Relaxed structures from a DFT study of Y on B's site at the intrinsic stacking fault on (111) in BN (F-43m)

They can include metastable forms and reference structures, such as a clean host or a free molecule. Learned potentials proposed many of the starting structures, and made any amorphous part.

A guest at one site (B131N132Y), relaxed in r2SCAN:
264
Lattice="7.6573 -4.4209 0 0 8.8419 0 0 0 22.9619" pbc="T T T"
N 3.83 -2.21 1.546
N 6.382 -2.211 1.546
N 0.001 -0.001 1.546
N 2.553 0 1.546
N 5.106 -0.001 1.546
N 1.277 2.21 1.546
N 3.829 2.21 1.546
N 6.382 2.21 1.546
N 0.001 4.42 1.546
N 2.553 4.421 1.546
N 5.105 4.42 1.546
N 1.277 6.631 1.546
B 5.106 -2.948 2.064
B 1.277 -0.737 2.064
B 3.829 -0.737 2.064
B 6.382 -0.738 2.064
B 0.001 1.473 2.064
B 2.553 1.473 2.065
B 5.105 1.473 2.064
B 1.277 3.683 2.064
B 3.829 3.683 2.064
B 6.381 3.683 2.064
B 0.001 5.894 2.064
B 2.553 5.895 2.064
N 5.106 -2.948 3.621
N 1.277 -0.736 3.622
N 3.829 -0.736 3.622
N 6.383 -0.738 3.622
N 0.002 1.473 3.622
N 2.553 1.473 3.624
N 5.105 1.473 3.622
N 1.278 3.683 3.622
N 3.829 3.683 3.622
N 6.381 3.683 3.622
N 0.001 5.894 3.621
N 2.553 5.895 3.622
B 6.382 -3.684 4.139
B 2.553 -1.473 4.141
B 5.106 -1.474 4.139
B 1.278 0.737 4.142
B 3.829 0.737 4.142
B 6.382 0.736 4.139
B 0.002 2.946 4.141
B 2.553 2.946 4.142
B 5.105 2.946 4.141
B 1.277 5.157 4.139
B 3.829 5.157 4.139
B 0.001 7.368 4.139
N 6.382 -3.684 5.695
N 2.553 -1.473 5.699
N 5.105 -1.474 5.695
N 1.278 0.737 5.702
N 3.829 0.737 5.702
N 6.381 0.737 5.695
N 0.002 2.946 5.699
N 2.553 2.946 5.702
N 5.105 2.946 5.699
N 1.277 5.157 5.695
N 3.83 5.157 5.695
N 0.002 7.368 5.695
B 6.38 -2.209 6.212
B 0 -0.001 6.215
B 2.553 0.002 6.223
B 5.106 -0.001 6.215
B 7.656 0 6.212
B 1.279 2.209 6.223
B 3.827 2.209 6.223
B 6.383 2.211 6.212
B 2.553 4.421 6.215
B 5.108 4.421 6.212
B 1.278 6.629 6.212
B 3.829 6.629 6.212
N 6.378 -2.208 7.767
N 2.553 0 7.788
N 5.108 -0.001 7.772
N 7.654 0.002 7.767
N 1.278 2.21 7.788
N 3.829 2.21 7.788
N 6.386 2.213 7.767
N 2.553 4.423 7.772
N 5.11 4.423 7.767
N 7.656 4.419 7.772
N 1.277 6.626 7.767
N 3.829 6.626 7.767
B 5.106 -2.948 8.287
B 7.647 -2.944 8.287
B 3.832 -0.748 8.287
B 6.381 -0.737 8.292
B 2.553 1.473 8.329
B 5.117 1.477 8.287
B 1.269 3.691 8.287
B 3.838 3.691 8.287
B 6.383 3.684 8.292
B 0.001 5.894 8.287
B 2.553 5.893 8.292
B 1.274 8.094 8.287
N 5.106 -2.948 9.848
N 7.628 -2.944 9.831
N 3.841 -0.765 9.831
N 5.136 1.477 9.831
N 1.259 3.708 9.831
N 3.848 3.708 9.831
N 0.001 5.894 9.848
N 1.265 8.077 9.831
N 6.386 -0.739 9.86
N 2.553 1.473 9.93
N 6.378 3.682 9.86
N 2.553 5.898 9.86
B 2.553 -1.471 10.374
B 5.122 -1.493 10.382
B 1.182 0.682 10.357
B 3.924 0.682 10.357
B 6.406 0.732 10.382
B 0.004 2.945 10.374
B 5.103 2.945 10.374
B 7.642 2.928 10.382
B 2.553 3.056 10.357
B 1.269 5.181 10.382
B 3.838 5.181 10.382
B 6.358 5.153 10.382
N 0.928 0.535 11.821
N 4.179 0.535 11.821
N 2.553 3.35 11.821
N 5.161 -1.532 11.975
N 2.553 -1.444 11.958
N 6.46 0.717 11.975
N 0.027 2.932 11.958
N 5.08 2.932 11.958
N 7.603 2.889 11.975
N 6.304 5.138 11.975
N 1.255 5.234 11.975
N 3.852 5.234 11.975
B 7.571 -2.999 12.475
B 5.106 -2.948 12.511
B 3.917 -0.787 12.475
B 6.414 -0.756 12.5
B 5.193 1.422 12.475
Y 2.553 1.473 12.505
B 6.35 3.665 12.5
B 1.278 3.785 12.475
B 3.829 3.785 12.475
B 0.001 5.894 12.511
B 2.553 5.931 12.5
B 1.189 8.055 12.475
N 5.106 -2.948 14.099
N 1.272 -0.729 14.088
N 3.834 -0.729 14.088
N 6.391 -0.742 14.086
N 0.006 1.465 14.088
N 5.101 1.465 14.088
N 1.287 3.684 14.088
N 3.82 3.684 14.088
N 6.373 3.679 14.086
N 0.001 5.894 14.099
N 2.553 5.904 14.085
N 2.553 1.473 14.498
B 2.553 -1.468 14.608
B 5.112 -1.474 14.62
B 6.385 0.73 14.62
B 0.006 2.944 14.608
B 5.101 2.944 14.608
B 7.651 2.947 14.62
B 1.28 5.163 14.62
B 3.826 5.163 14.62
B 6.379 5.151 14.62
B 1.265 0.729 14.722
B 3.842 0.729 14.722
B 2.553 2.961 14.722
N 2.553 -1.469 16.182
N 5.112 -1.475 16.187
N 6.386 0.731 16.187
N 0.005 2.944 16.182
N 5.101 2.944 16.182
N 7.652 2.946 16.187
N 1.279 5.163 16.187
N 3.827 5.163 16.187
N 6.378 5.152 16.187
N 1.241 0.715 16.258
N 3.866 0.715 16.258
N 2.553 2.989 16.258
B 3.832 -2.207 16.705
B 6.384 -2.215 16.705
B 2.553 -0.009 16.74
B 5.123 -0.01 16.739
B 1.27 2.214 16.74
B 3.837 2.214 16.74
B 6.38 2.206 16.705
B 0.005 4.421 16.705
B 2.553 4.44 16.739
B 5.102 4.421 16.705
B 7.641 4.411 16.739
B 1.275 6.634 16.705
N 3.83 -2.208 18.271
N 6.384 -2.213 18.271
N 2.553 -0.005 18.289
N 5.118 -0.008 18.291
N 1.273 2.212 18.289
N 3.833 2.212 18.289
N 6.38 2.208 18.271
N 0.004 4.42 18.271
N 2.553 4.435 18.291
N 5.103 4.42 18.271
N 7.646 4.413 18.291
N 1.276 6.634 18.271
B 7.654 -2.95 18.801
B 5.106 -2.948 18.789
B 3.834 -0.74 18.801
B 6.388 -0.741 18.799
B 2.553 1.473 18.803
B 5.11 1.471 18.801
B 1.277 3.689 18.801
B 3.83 3.689 18.801
B 6.376 3.68 18.799
B 0.001 5.894 18.789
B 2.553 5.901 18.799
B 1.273 8.102 18.801
N 5.106 -2.948 20.351
N 7.656 -2.949 20.357
N 3.831 -0.738 20.357
N 6.386 -0.74 20.357
N 2.553 1.473 20.358
N 5.108 1.472 20.357
N 1.277 3.686 20.357
N 3.83 3.686 20.357
N 6.378 3.681 20.357
N 0.001 5.894 20.351
N 2.553 5.899 20.357
N 1.275 8.103 20.357
B 2.553 -1.473 20.876
B 5.107 -1.475 20.873
B 1.276 0.736 20.875
B 3.831 0.736 20.875
B 6.384 0.735 20.873
B 0.002 2.946 20.876
B 2.553 2.948 20.875
B 5.105 2.946 20.876
B 7.656 2.946 20.873
B 1.277 5.159 20.873
B 3.83 5.159 20.873
B 6.38 5.156 20.873
N 2.553 -1.473 22.433
N 5.107 -1.475 22.432
N 1.277 0.736 22.432
N 3.83 0.736 22.432
N 6.383 0.736 22.432
N 0.002 2.946 22.433
N 2.553 2.947 22.432
N 5.105 2.946 22.433
N 1.277 5.158 22.432
N 3.83 5.158 22.432
N 6.381 5.157 22.432
N 0 7.367 22.432
B 0 -0.001 22.95
B 5.106 -0.001 22.95
B 2.553 4.421 22.95
B 3.83 -2.21 22.95
B 6.382 -2.211 22.95
B 2.553 0 22.951
B 1.277 2.21 22.951
B 3.829 2.21 22.951
B 6.382 2.21 22.95
B 0.001 4.42 22.95
B 5.105 4.42 22.95
B 1.277 6.631 22.95

A guest at one site (B131N132Y), relaxed in r2SCAN:
264
Lattice="7.6573 -4.4209 0 0 8.8419 0 0 0 22.9619" pbc="T T T"
N 3.829 -2.21 1.536
N 6.382 -2.211 1.537
N 0.001 0 1.535
N 2.552 0 1.535
N 5.105 0 1.536
N 1.277 2.21 1.535
N 3.829 2.21 1.537
N 6.382 2.21 1.536
N 0.001 4.421 1.536
N 2.553 4.421 1.536
N 5.106 4.421 1.536
N 1.277 6.632 1.537
B 5.105 -2.947 2.054
B 1.277 -0.736 2.054
B 3.828 -0.736 2.052
B 6.382 -0.737 2.054
B 0.001 1.473 2.054
B 2.553 1.473 2.054
B 5.106 1.474 2.054
B 1.277 3.683 2.052
B 3.829 3.684 2.054
B 6.383 3.685 2.052
B 0 5.894 2.054
B 2.553 5.894 2.054
N 5.105 -2.947 3.612
N 1.277 -0.736 3.612
N 3.827 -0.735 3.607
N 6.381 -0.736 3.612
N 0.001 1.473 3.612
N 2.552 1.473 3.612
N 5.106 1.474 3.612
N 1.277 3.681 3.607
N 3.83 3.685 3.612
N 6.384 3.686 3.607
N 0.001 5.894 3.612
N 2.553 5.894 3.612
B 6.382 -3.684 4.128
B 2.553 -1.473 4.128
B 5.099 -1.47 4.125
B 1.277 0.737 4.133
B 3.829 0.737 4.128
B 6.382 0.737 4.131
B 0.001 2.947 4.128
B 2.553 2.947 4.128
B 5.112 2.951 4.125
B 1.277 5.151 4.125
B 3.829 5.158 4.131
B 0.001 7.369 4.128
N 6.382 -3.681 5.686
N 5.093 -1.466 5.676
N 7.656 -1.475 5.686
N 1.277 0.737 5.696
N 3.829 0.74 5.686
N 6.382 0.737 5.692
N 2.555 2.946 5.686
N 5.118 2.955 5.676
N 1.277 5.143 5.676
N 3.829 5.158 5.692
N 0.003 7.367 5.686
N 2.551 7.367 5.686
B 6.361 -2.199 6.186
B 0.001 0 6.212
B 2.552 0 6.212
B 5.1 0.005 6.206
B 7.656 -0.008 6.206
B 1.277 2.21 6.212
B 3.85 2.222 6.186
B 6.389 2.213 6.206
B 2.555 4.413 6.206
B 5.111 4.426 6.206
B 1.277 6.608 6.186
B 3.822 6.634 6.206
N 6.337 -2.184 7.716
N 3.874 2.237 7.717
N 1.277 6.579 7.716
N 2.556 -0.002 7.782
N 5.097 0.012 7.772
N 7.652 -0.013 7.772
N 1.277 2.214 7.782
N 6.396 2.212 7.772
N 2.559 4.408 7.772
N 5.114 4.433 7.772
N 7.655 4.419 7.782
N 3.815 6.633 7.772
B 5.082 -2.933 8.286
B 7.585 -2.905 8.257
B 3.822 -0.732 8.299
B 6.358 -0.723 8.286
B 2.626 1.516 8.257
B 5.129 1.488 8.286
B 1.277 3.675 8.299
B 3.853 3.697 8.286
B 6.389 3.688 8.299
B 0.001 5.867 8.286
B 2.553 5.867 8.286
B 1.277 8.02 8.257
N 7.337 -2.762 9.731
N 2.873 1.659 9.731
N 1.277 7.735 9.731
N 3.808 -0.724 9.866
N 6.328 -0.688 9.87
N 7.642 1.402 9.87
N 5.175 1.496 9.87
N 1.277 3.659 9.866
N 3.883 3.733 9.87
N 6.403 3.697 9.866
N 2.569 5.823 9.87
N 5.036 5.917 9.87
B 6.301 -3.633 10.37
B 5.074 -1.456 10.4
B 7.573 -1.429 10.37
B 6.382 0.737 10.398
B 3.91 0.788 10.37
B 2.638 2.992 10.37
B 5.137 2.965 10.4
B 1.277 5.122 10.4
B 3.829 5.158 10.398
B 0.005 7.272 10.37
B 2.549 7.272 10.37
Y 1.277 0.737 10.46
N 6.388 -3.676 11.991
N 5.098 -1.469 11.986
N 7.654 -1.484 11.991
N 3.823 0.745 11.991
N 6.382 0.737 11.99
N 2.557 2.937 11.991
N 5.113 2.952 11.986
N 1.277 5.149 11.986
N 3.829 5.158 11.99
N 0.011 7.37 11.991
N 2.543 7.37 11.991
N 1.277 0.737 12.424
B 5.102 -2.944 12.522
B 3.825 -0.735 12.516
B 6.377 -0.735 12.522
B 5.109 1.477 12.522
B 1.277 3.68 12.516
B 3.834 3.686 12.522
B 6.386 3.686 12.516
B 0.002 5.89 12.522
B 2.552 5.89 12.522
B 7.641 -2.937 12.636
B 2.57 1.483 12.636
B 1.277 8.085 12.636
N 5.099 -2.944 14.102
N 3.823 -0.733 14.104
N 6.376 -0.733 14.102
N 5.112 1.477 14.102
N 1.277 3.677 14.104
N 3.835 3.688 14.102
N 6.388 3.688 14.104
N 0 5.888 14.102
N 2.554 5.888 14.102
N 7.62 -2.926 14.184
N 2.591 1.495 14.184
N 1.277 8.061 14.184
B 5.101 -1.471 14.625
B 6.382 0.737 14.625
B 5.11 2.95 14.625
B 1.277 5.152 14.625
B 3.829 5.158 14.625
B 7.647 -1.463 14.653
B 1.277 0.737 14.672
B 3.844 0.741 14.653
B 7.654 2.932 14.653
B 2.564 2.958 14.653
B 6.367 5.162 14.653
B 2.557 7.353 14.653
N 5.106 -1.474 16.19
N 1.277 0.737 16.214
N 3.839 0.733 16.205
N 6.382 0.737 16.19
N 5.105 2.947 16.19
N 7.65 2.941 16.205
N -0.001 2.957 16.205
N 2.554 2.957 16.205
N 1.277 5.158 16.19
N 3.829 5.158 16.19
N 6.372 5.154 16.205
N 2.561 7.362 16.205
B 3.833 -2.213 16.716
B 6.379 -2.209 16.716
B 2.558 -0.003 16.722
B 5.109 -0.002 16.716
B 1.277 2.216 16.722
B 3.832 2.212 16.716
B 6.378 2.208 16.716
B 0 4.425 16.716
B 2.553 4.425 16.716
B 5.102 4.419 16.716
B 7.653 4.418 16.722
B 1.277 6.629 16.716
N 3.832 -2.212 18.274
N 6.381 -2.21 18.273
N 2.555 -0.001 18.276
N 5.108 -0.002 18.274
N 1.277 2.213 18.276
N 3.83 2.211 18.273
N 6.379 2.209 18.274
N 0.001 4.424 18.274
N 2.553 4.424 18.274
N 5.103 4.419 18.274
N 7.656 4.42 18.276
N 1.277 6.631 18.273
B 5.106 -2.948 18.792
B 1.277 -0.738 18.792
B 3.832 -0.738 18.792
B 6.383 -0.736 18.792
B 0 1.474 18.792
B 2.554 1.474 18.792
B 5.105 1.473 18.792
B 1.277 3.687 18.792
B 3.828 3.685 18.792
B 6.379 3.683 18.792
B 0 5.895 18.792
B 2.554 5.895 18.792
N 5.106 -2.948 20.349
N 1.277 -0.737 20.349
N 3.83 -0.737 20.349
N 6.382 -0.737 20.349
N 0 1.474 20.349
N 2.553 1.474 20.349
N 5.105 1.473 20.349
N 1.277 3.685 20.349
N 3.829 3.684 20.349
N 6.381 3.684 20.349
N 0 5.895 20.349
N 2.553 5.895 20.349
B 6.382 -3.684 20.866
B 2.553 -1.474 20.866
B 5.106 -1.474 20.867
B 1.277 0.737 20.866
B 3.829 0.737 20.866
B 6.382 0.737 20.866
B 0.001 2.948 20.866
B 2.553 2.948 20.866
B 5.105 2.947 20.867
B 1.277 5.158 20.867
B 3.829 5.158 20.866
B 0 7.368 20.866
N 6.382 -3.684 22.423
N 2.553 -1.474 22.423
N 5.106 -1.474 22.424
N 1.277 0.737 22.422
N 3.829 0.737 22.423
N 6.382 0.737 22.423
N 0.001 2.947 22.423
N 2.553 2.947 22.423
N 5.105 2.947 22.424
N 1.277 5.158 22.424
N 3.829 5.158 22.423
N 0.001 7.368 22.423
B 3.829 -2.211 22.941
B 6.382 -2.211 22.941
B 0.001 0 22.941
B 2.553 0 22.941
B 5.106 0 22.941
B 1.277 2.21 22.941
B 3.829 2.21 22.941
B 6.382 2.21 22.941
B 0.001 4.421 22.941
B 2.553 4.421 22.941
B 5.105 4.421 22.941
B 1.277 6.632 22.941

A guest at one site (B131N132Y), relaxed in r2SCAN:
264
Lattice="7.6573 -4.4209 0 0 8.8419 0 0 0 22.9619" pbc="T T T"
B 6.382 -2.212 -0.002
B 3.829 2.209 -0.002
B 1.277 6.631 -0.002
N 3.83 -2.212 1.554
N 6.382 -2.212 1.555
N 0 -0.001 1.554
N 2.553 -0.001 1.554
N 5.106 -0.001 1.554
N 1.277 2.21 1.554
N 3.828 2.209 1.555
N 6.381 2.209 1.554
N 0 4.421 1.554
N 2.553 4.421 1.554
N 5.105 4.42 1.554
N 1.277 6.632 1.555
B 5.106 -2.948 2.072
B 1.277 -0.737 2.073
B 3.83 -0.738 2.072
B 6.382 -0.738 2.072
B 0.001 1.473 2.073
B 2.553 1.473 2.073
B 5.105 1.473 2.072
B 1.277 3.684 2.072
B 3.829 3.683 2.072
B 6.381 3.683 2.072
B 0 5.894 2.072
B 2.553 5.894 2.072
N 5.106 -2.948 3.63
N 1.277 -0.737 3.63
N 3.829 -0.738 3.63
N 6.382 -0.738 3.63
N 0.001 1.473 3.63
N 2.553 1.473 3.63
N 5.105 1.473 3.63
N 1.277 3.684 3.63
N 3.829 3.683 3.63
N 6.381 3.683 3.63
N 0 5.894 3.63
N 2.553 5.894 3.63
B 6.382 -3.685 4.148
B 2.553 -1.474 4.148
B 5.106 -1.475 4.148
B 1.277 0.736 4.149
B 3.829 0.736 4.148
B 6.382 0.736 4.147
B 0.001 2.946 4.148
B 2.553 2.946 4.148
B 5.105 2.946 4.148
B 1.277 5.158 4.148
B 3.829 5.157 4.147
B 0.001 7.368 4.148
N 6.382 -3.685 5.706
N 2.553 -1.474 5.706
N 5.106 -1.475 5.705
N 1.277 0.736 5.707
N 3.829 0.736 5.706
N 6.382 0.736 5.704
N 0.001 2.946 5.706
N 2.552 2.946 5.706
N 5.105 2.946 5.705
N 1.277 5.158 5.705
N 3.829 5.157 5.704
N 0.001 7.368 5.706
B 3.829 -2.211 6.222
B 6.383 -2.212 6.224
B 0.001 0 6.225
B 2.552 0 6.225
B 5.105 -0.001 6.222
B 1.277 2.209 6.225
B 3.828 2.209 6.224
B 6.382 2.21 6.222
B 0 4.42 6.222
B 2.553 4.42 6.222
B 5.105 4.42 6.222
B 1.277 6.632 6.224
N 3.829 -2.211 7.778
N 6.383 -2.212 7.783
N 0.001 0 7.785
N 2.552 0 7.785
N 5.105 0 7.778
N 1.277 2.209 7.785
N 3.828 2.209 7.783
N 6.382 2.21 7.778
N 0 4.42 7.778
N 2.553 4.42 7.778
N 5.105 4.421 7.778
N 1.277 6.632 7.783
B 5.104 -2.947 8.297
B 1.277 -0.735 8.306
B 3.83 -0.738 8.297
B 6.38 -0.737 8.297
B 0.003 1.472 8.306
B 2.551 1.472 8.306
B 5.107 1.474 8.297
B 1.277 3.685 8.297
B 3.831 3.684 8.297
B 6.38 3.683 8.297
B 0.001 5.892 8.297
B 2.553 5.892 8.297
N 5.102 -2.947 9.852
N 1.277 -0.737 9.87
N 3.833 -0.74 9.85
N 6.379 -0.735 9.852
N 0.001 1.472 9.87
N 2.552 1.473 9.87
N 5.109 1.474 9.852
N 1.277 3.688 9.85
N 3.832 3.685 9.852
N 6.378 3.681 9.85
N 0 5.89 9.852
N 2.553 5.89 9.852
B 5.106 -1.475 10.379
B 7.656 -1.463 10.374
B 1.277 0.736 10.413
B 3.84 0.732 10.374
B 6.382 0.736 10.376
B 5.105 2.946 10.379
B 7.649 2.939 10.374
B 2.555 2.958 10.374
B 1.277 5.157 10.379
B 3.829 5.157 10.376
B 6.371 5.153 10.374
B 2.562 7.36 10.374
N 7.647 -1.445 11.93
N 3.86 0.731 11.93
N 6.382 0.736 11.95
N 7.638 2.922 11.93
N 2.564 2.976 11.93
N 3.829 5.157 11.95
N 6.351 5.152 11.93
N 2.573 7.343 11.93
N 5.103 -1.473 11.96
N 1.277 0.736 12.027
N 5.108 2.948 11.96
N 1.277 5.154 11.96
B 7.561 -2.892 12.457
B 3.827 -0.736 12.477
B 6.366 -0.718 12.486
B 7.649 1.449 12.486
B 2.65 1.529 12.457
B 5.13 1.477 12.486
B 1.277 3.681 12.477
B 3.845 3.703 12.486
B 6.383 3.685 12.477
B 2.562 5.87 12.486
B 5.081 5.898 12.486
B 1.277 7.992 12.457
N 7.307 -2.745 13.921
N 2.904 1.676 13.921
N 1.277 7.699 13.921
N 3.804 -0.723 14.058
N 6.328 -0.68 14.078
N 7.635 1.397 14.078
N 5.182 1.491 14.078
N 1.277 3.654 14.058
N 3.883 3.741 14.078
N 6.407 3.698 14.058
N 2.576 5.818 14.078
N 5.029 5.912 14.078
B 5.074 -1.456 14.6
B 7.575 -1.422 14.574
Y 1.277 0.736 14.584
B 6.382 0.736 14.611
B 3.916 0.782 14.574
B 7.654 2.849 14.574
B 2.636 2.999 14.574
B 5.137 2.965 14.6
B 1.277 5.121 14.6
B 3.829 5.157 14.611
B 6.295 5.203 14.574
B 2.557 7.27 14.574
N 6.386 -3.674 16.174
N 5.094 -1.468 16.173
N 7.65 -1.484 16.174
N 3.825 0.747 16.174
N 6.382 0.736 16.185
N 2.56 2.937 16.174
N 5.117 2.953 16.173
N 1.277 5.144 16.173
N 3.829 5.157 16.185
N 0.012 7.366 16.174
N 2.541 7.366 16.174
N 1.277 0.736 16.581
B 6.376 -2.208 16.7
B 5.103 0.001 16.703
B 3.835 2.213 16.7
B 6.385 2.211 16.703
B 0 4.417 16.703
B 2.554 4.417 16.703
B 5.108 4.422 16.703
B 1.277 6.624 16.7
B 3.826 6.632 16.703
B 2.56 -0.005 16.801
B 1.277 2.218 16.801
B 7.65 4.416 16.801
N 3.832 -2.212 18.272
N 6.38 -2.21 18.271
N 2.589 -0.021 18.339
N 5.107 -0.003 18.272
N 3.83 2.21 18.271
N 6.379 2.209 18.272
N 1.277 2.251 18.339
N 0.001 4.423 18.272
N 2.552 4.423 18.272
N 5.103 4.418 18.272
N 7.622 4.399 18.339
N 1.277 6.629 18.271
B 7.649 -2.943 18.823
B 3.845 -0.747 18.822
B 6.383 -0.736 18.791
B 2.561 1.478 18.823
B 5.106 1.471 18.791
B 7.656 1.474 18.791
B 1.277 3.702 18.822
B 3.827 3.685 18.791
B 6.366 3.674 18.822
B 2.555 5.895 18.791
B 5.105 5.892 18.791
B 1.277 8.095 18.823
N 7.654 -2.946 20.372
N 3.841 -0.744 20.374
N 6.384 -0.737 20.357
N 2.557 1.475 20.372
N 5.104 1.471 20.357
N 1.277 3.697 20.374
N 3.827 3.683 20.357
N 6.37 3.677 20.374
N 0 5.896 20.357
N 2.554 5.896 20.357
N 5.106 5.892 20.357
N 1.277 8.1 20.372
B 2.557 -1.477 20.885
B 5.111 -1.477 20.883
B 1.277 0.736 20.886
B 3.834 0.734 20.885
B 6.382 0.736 20.875
B 5.1 2.944 20.883
B 7.654 2.944 20.885
B 0 2.952 20.885
B 2.553 2.952 20.885
B 1.277 5.163 20.883
B 3.829 5.157 20.875
B 6.377 5.155 20.885
N 2.554 -1.475 22.441
N 5.109 -1.476 22.441
N 1.277 0.736 22.441
N 3.831 0.735 22.441
N 6.382 0.736 22.437
N 0 2.948 22.441
N 2.553 2.948 22.441
N 5.102 2.944 22.441
N 7.656 2.945 22.441
N 1.277 5.161 22.441
N 3.829 5.157 22.437
N 6.38 5.156 22.441
B 3.831 -2.212 22.958
B 2.554 -0.001 22.959
B 5.107 -0.002 22.958
B 1.277 2.211 22.959
B 6.38 2.209 22.958
B 0.001 4.422 22.958
B 2.553 4.422 22.958
B 5.104 4.419 22.958
B 0 8.841 22.959
